Relaxed surfaces of CaPbZr2O6 (Pmc21)

Miller indices refer to the conventional cell with roughly a = 8.2 Å, b = 5.7 Å, c = 5.8 Å. A slab's termination, or an adsorbate's site, needn't be the most stable one. Unless it was free, the lattice is the bulk crystal's, which may come from another functional.

A (100) slab (4 Ca, 24 O, 4 Pb and 8 Zr atoms), relaxed in r2SCAN with the first 18 atoms held:
40
Lattice="5.7426 0 0 0 5.8003 0 0 0 29.5033" pbc="T T F"
Zr 1.443 0.063 11.717
Zr 4.299 2.963 11.717
O 5.443 1.141 11.982
O 0.3 4.042 11.982
Pb 4.374 0.171 13.828
O 4.007 2.767 13.828
Pb 1.368 3.071 13.828
O 1.735 5.667 13.828
O 5.443 1.141 15.675
O 0.3 4.042 15.675
Zr 1.443 0.063 15.94
Zr 4.299 2.963 15.94
O 2.645 1.674 16.363
O 3.098 4.574 16.363
Ca 4.286 0.308 17.911
O 4.877 2.685 17.911
Ca 1.456 3.208 17.911
O 0.865 5.585 17.911
O 5.482 1.197 7.447
O 0.261 4.097 7.447
Zr 1.325 0.039 7.834
Zr 4.417 2.939 7.834
O 2.71 1.577 8.174
O 3.033 4.478 8.174
Ca 4.192 0.261 9.612
Ca 1.55 3.161 9.612
O 4.907 2.719 9.731
O 0.835 5.619 9.731
O 2.662 1.652 11.265
O 3.08 4.553 11.265
O 2.632 1.666 19.36
O 3.111 4.566 19.36
Zr 1.453 0.117 19.864
Zr 4.29 3.017 19.864
O 5.342 1.052 20.278
O 0.401 3.952 20.278
O 3.599 2.779 21.838
O 2.143 5.679 21.838
Pb 4.233 0.658 22.241
Pb 1.51 3.558 22.241

A (100) slab (4 Ca, 24 O, 4 Pb and 8 Zr atoms), relaxed in r2SCAN:
40
Lattice="5.7426 0 0 0 5.8003 0 0 0 31.35" pbc="T T F"
Pb 4.626 5.773 7.363
O 2.494 0.003 7.802
O 5.549 4.373 8.981
O 5.396 1.291 9.068
Zr 1.504 0.067 9.475
Zr 4.296 2.949 9.75
O 2.668 1.626 10.182
O 2.898 4.428 10.203
Ca 4.226 0.223 11.559
O 4.97 2.728 11.568
O 0.805 5.583 11.57
Ca 1.554 3.175 11.666
O 2.692 1.638 13.161
O 3.1 4.536 13.161
Zr 1.415 0.042 13.491
Zr 4.319 2.94 13.63
O 5.454 1.149 13.84
O 0.315 4.027 13.856
Pb 4.344 0.132 15.658
O 4.002 2.793 15.681
Pb 1.398 3.032 15.692
O 1.741 5.693 15.669
O 5.428 1.127 17.494
O 0.289 4.049 17.51
Zr 1.424 0.039 17.72
Zr 4.328 2.942 17.859
O 2.642 1.635 18.189
O 3.051 4.538 18.189
Ca 4.188 0.275 19.684
O 4.937 2.683 19.78
Ca 1.516 3.123 19.791
O 0.773 5.628 19.782
O 2.844 1.528 21.147
O 3.075 4.526 21.168
Zr 1.447 0.049 21.6
Zr 4.238 2.967 21.875
O 0.347 4.191 22.281
O 0.194 1.473 22.369
O 3.249 2.903 23.548
Pb 1.116 2.873 23.987

A (011) slab (6 Ca, 36 O, 6 Pb and 12 Zr atoms), relaxed in r2SCAN with the first 20 atoms held:
60
Lattice="8.1622 0 0 0 8.165 0 0 0 25.5445" pbc="T T F"
O 3.451 1.548 11.591
O 6.783 2.236 11.591
O 6.783 5.929 11.591
O 3.451 6.617 11.591
Pb 5.342 4.082 11.667
Ca 1.325 0 11.797
Ca 5.377 0 11.826
Pb 1.166 4.082 11.763
O 7.482 0 13.078
O 1.104 2.236 13.205
O 1.104 5.929 13.205
O 3.269 4.082 13.329
Zr 3.203 1.971 13.674
Zr 7.273 1.971 13.685
Zr 3.203 6.194 13.674
Zr 7.273 6.194 13.685
O 6.928 4.082 13.755
O 2.598 0 13.889
O 5.193 1.548 13.954
O 5.193 6.617 13.954
Pb 0.923 4.082 7.188
Pb 4.585 4.082 7.458
O 7.483 1.447 7.647
O 7.483 6.718 7.647
O 2.605 2.634 7.66
O 2.605 5.531 7.66
Ca 1.073 0 7.944
Ca 5.618 0 7.886
O 3.396 0 8.89
O 5.139 2.439 9.076
O 5.139 5.726 9.076
O 7.799 4.082 9.226
Zr 7.277 2.043 9.503
Zr 7.277 6.122 9.503
Zr 3.115 2.028 9.552
Zr 3.115 6.137 9.552
O 6.601 0 9.886
O 1.093 1.498 9.942
O 1.093 6.667 9.942
O 2.939 4.082 10.157
Pb 1.117 4.082 15.404
O 7.685 1.59 15.749
O 2.645 2.21 15.729
O 2.645 5.955 15.729
O 7.685 6.575 15.749
Ca 1.349 0 15.774
Ca 5.32 0 15.998
Pb 5.274 4.082 16.098
O 3.254 0 17.303
O 5.233 2.029 17.399
O 5.233 6.136 17.399
O 7.24 4.082 17.459
Zr 3.098 2.061 17.646
Zr 3.098 6.104 17.646
Zr 7.39 1.954 17.672
Zr 7.39 6.211 17.672
O 3.311 4.082 17.852
O 7.041 0 18.041
O 1.165 1.926 18.223
O 1.165 6.239 18.223

A (010) slab (4 Ca, 24 O, 4 Pb and 8 Zr atoms), relaxed in r2SCAN:
40
Lattice="5.8003 0 0 0 8.165 0 0 0 25.905" pbc="T T F"
O 3.856 1.934 7.859
O 3.856 6.231 7.859
O 0.358 0 8.099
Pb 2.866 4.082 8.424
Ca 2.677 0 8.494
Zr 5.592 1.924 8.737
O 0.017 4.082 8.678
Zr 5.592 6.241 8.737
O 1.664 1.636 9.936
O 1.664 6.529 9.936
O 4.726 1.534 10.474
O 4.726 6.631 10.474
O 3.071 4.082 10.822
Ca 0.371 0 11.512
Zr 2.945 2.019 11.468
Zr 2.945 6.146 11.468
Pb 0.006 4.082 11.58
O 2.738 0 12.102
O 1.349 2.491 12.77
O 1.349 5.674 12.77
O 4.249 2.491 13.135
O 4.249 5.674 13.135
O 5.638 0 13.803
Pb 2.907 4.082 14.325
Ca 3.271 0 14.393
Zr 0.045 2.019 14.437
Zr 0.045 6.146 14.437
O 0.17 4.082 15.083
O 1.826 1.534 15.431
O 1.826 6.631 15.431
O 4.564 1.636 15.969
O 4.564 6.529 15.969
Zr 2.692 1.924 17.169
O 2.917 4.082 17.227
Zr 2.692 6.241 17.169
Ca 5.577 0 17.411
Pb 5.766 4.082 17.481
O 3.258 0 17.806
O 0.956 1.934 18.046
O 0.956 6.231 18.046

A (111) slab (12 Ca, 72 O, 12 Pb and 24 Zr atoms), relaxed in r2SCAN with the first 48 atoms held:
120
Lattice="9.9822 0 0 3.375 14.9275 0 0 0 25.971" pbc="T T F"
O 3.631 0.436 10.688
O 10.309 7.899 10.688
Pb 9.231 2.752 11.16
Pb 7.501 6.553 11.246
Pb 5.927 10.215 11.16
Pb 4.198 14.017 11.246
O 3.873 3.38 11.323
O 10.551 10.844 11.323
O 5.376 5.68 11.71
O 12.055 13.144 11.71
O 1.374 2.116 11.918
O 8.052 9.58 11.918
Zr 5.818 3.58 12.011
Zr 4.157 7.32 12.021
Zr 2.514 11.044 12.011
Zr 10.836 14.784 12.021
O 6.162 1.556 12.072
O 2.859 9.02 12.072
O 10.57 5.413 12.226
O 7.266 12.876 12.226
O 7.713 4.346 12.646
O 4.409 11.81 12.646
O 9.02 0.923 13.027
O 5.716 8.387 13.027
Ca 4.213 0.416 13.101
Ca 2.537 4.168 13.128
Ca 10.891 7.879 13.101
Ca 9.216 11.632 13.128
O 8.397 7.017 13.361
O 5.094 14.481 13.361
O 3.119 6.533 13.609
O 9.798 13.997 13.609
Zr 0.932 1.385 13.909
O 5.031 3.735 13.917
Zr 9.272 5.109 13.899
Zr 7.611 8.849 13.909
O 11.71 11.199 13.917
Zr 5.968 12.573 13.899
O 2.877 2.017 14.248
O 9.556 9.481 14.248
O 10.309 3.392 14.339
O 7.006 10.856 14.339
Pb 5.927 5.708 14.811
Pb 12.606 13.171 14.811
Pb 7.501 2.045 14.896
Pb 4.198 9.509 14.896
O 10.551 6.336 14.973
O 7.248 13.8 14.973
O 9.045 4.542 7.042
Pb 1.191 4.773 7.144
Pb 3.181 0.791 7.278
Pb 8.49 10.603 7.541
O 4.961 10.069 7.907
O 4.021 7.226 7.981
O 7.984 1.999 8.118
O 12.844 13.448 8.102
O 11.021 6.581 8.327
O 7.939 14.435 8.304
O 6.488 6.02 8.416
Zr 5.683 8.036 8.398
Zr 9.325 0.581 8.473
Zr 7.726 4.392 8.456
Zr 4.225 11.813 8.519
O 3.938 2.384 8.577
O 10.458 10.062 8.562
O 1.221 1.175 8.789
Ca 2.288 8.368 8.939
O 7.688 9.041 8.918
Ca 5.876 1.343 9.414
Ca 4.362 5.102 9.411
O 5.696 12.68 9.449
O 1.702 4.038 9.519
O 8.527 11.669 9.506
Ca 10.887 12.319 9.561
O 8.941 5.025 9.873
O 3.071 11.145 9.921
O 6.367 3.577 9.958
Zr 7.628 13.462 10.098
Zr 2.635 2.223 10.196
Zr 10.91 5.839 10.214
Zr 9.314 9.545 10.249
O 8.68 0.512 10.299
O 5.219 8.157 10.305
O 9.617 14.074 10.513
O 2.876 6.507 10.6
O 5.415 1.184 15.042
O 2.107 8.645 15.32
Zr 4.155 2.786 15.647
O 7.939 4.75 15.561
O 4.752 12.471 15.572
O 3.035 4.534 15.654
Zr 2.534 6.594 15.695
Zr 9.161 14.077 15.701
Zr 10.86 10.306 15.802
O 9.56 12.058 15.767
O 0.604 0.835 15.912
O 7.181 8.422 15.948
O 4.481 7.358 16.168
O 11.14 14.81 16.267
O 2.579 11.285 16.595
Ca 7.751 10.892 16.697
O 5.85 3.23 16.933
Ca 6.079 14.536 16.859
Ca 9.708 7.184 17.101
O 9.672 9.509 17.144
Ca 1.297 4.054 17.151
Zr 9.291 0.507 17.332
O 3.153 2.062 17.311
Zr 5.901 7.949 17.344
O 1.781 6.299 17.443
O 8.363 14.713 17.447
Zr 7.699 4.358 17.512
Zr 4.438 11.882 17.49
O 5.229 9.829 17.672
O 6.291 12.395 17.698
O 8.62 2.348 17.772
O 6.741 6.193 17.932
O 9.408 5.039 17.962
O 3.745 13.831 18.025
Pb 5.032 1.68 18.51

A (100) slab (8 Ca, 48 O, 8 Pb and 16 Zr atoms), relaxed in r2SCAN:
80
Lattice="5.8003 0 0 0 11.4852 0 0 0 31.35" pbc="T T F"
Pb 5.508 7.187 7.432
Pb 2.608 10.041 7.432
O 3.293 7.941 7.686
O 0.393 9.286 7.686
O 1.271 0.209 9.191
O 4.171 5.534 9.191
O 1.101 6.097 9.205
O 4.001 11.131 9.205
Zr 2.941 7.16 9.559
Zr 0.041 10.068 9.559
Zr 2.917 1.349 9.742
Zr 0.016 4.394 9.742
O 4.498 2.711 10.029
O 1.598 3.032 10.029
O 4.58 8.404 10.155
O 1.68 8.824 10.155
Ca 0.315 7.307 11.529
Ca 3.215 9.921 11.529
O 2.716 0.825 11.6
Ca 0.25 1.527 11.571
Ca 3.15 4.216 11.571
O 5.616 4.918 11.6
O 2.695 6.53 11.593
O 5.595 10.697 11.593
O 4.545 2.673 13.111
O 1.645 3.069 13.111
O 4.569 8.404 13.152
O 1.669 8.823 13.152
Zr 2.956 7.164 13.527
Zr 0.056 10.064 13.527
Zr 2.943 1.459 13.641
Zr 0.043 4.284 13.641
O 1.191 0.285 13.901
O 4.091 5.458 13.901
O 1.186 5.994 13.903
O 4.086 11.234 13.903
Pb 0.048 7.097 15.634
Pb 2.948 10.13 15.634
Pb 0.048 1.355 15.716
O 2.867 1.803 15.686
O 5.767 3.94 15.686
Pb 2.948 4.388 15.716
O 2.867 7.545 15.664
O 5.767 9.682 15.664
O 1.186 0.251 17.447
O 4.086 5.492 17.447
O 1.191 6.027 17.449
O 4.091 11.201 17.449
Zr 2.943 7.201 17.709
Zr 0.043 10.027 17.709
Zr 2.956 1.421 17.823
Zr 0.056 4.321 17.823
O 4.569 2.662 18.198
O 1.669 3.081 18.198
O 4.545 8.416 18.239
O 1.645 8.812 18.239
O 2.695 0.788 19.757
Ca 0.315 1.565 19.821
Ca 3.215 4.178 19.821
O 5.595 4.955 19.757
O 2.716 6.568 19.75
Ca 0.25 7.269 19.779
Ca 3.15 9.958 19.779
O 5.616 10.66 19.75
O 4.58 2.661 21.195
O 1.68 3.082 21.195
O 4.498 8.454 21.321
O 1.598 8.774 21.321
Zr 2.917 7.092 21.608
Zr 0.016 10.136 21.608
Zr 2.941 1.417 21.791
Zr 0.041 4.325 21.791
O 1.101 0.354 22.145
O 4.001 5.388 22.145
O 1.271 5.951 22.159
O 4.171 11.276 22.159
O 3.293 2.199 23.664
O 0.393 3.544 23.664
Pb 5.508 1.444 23.918
Pb 2.608 4.298 23.918
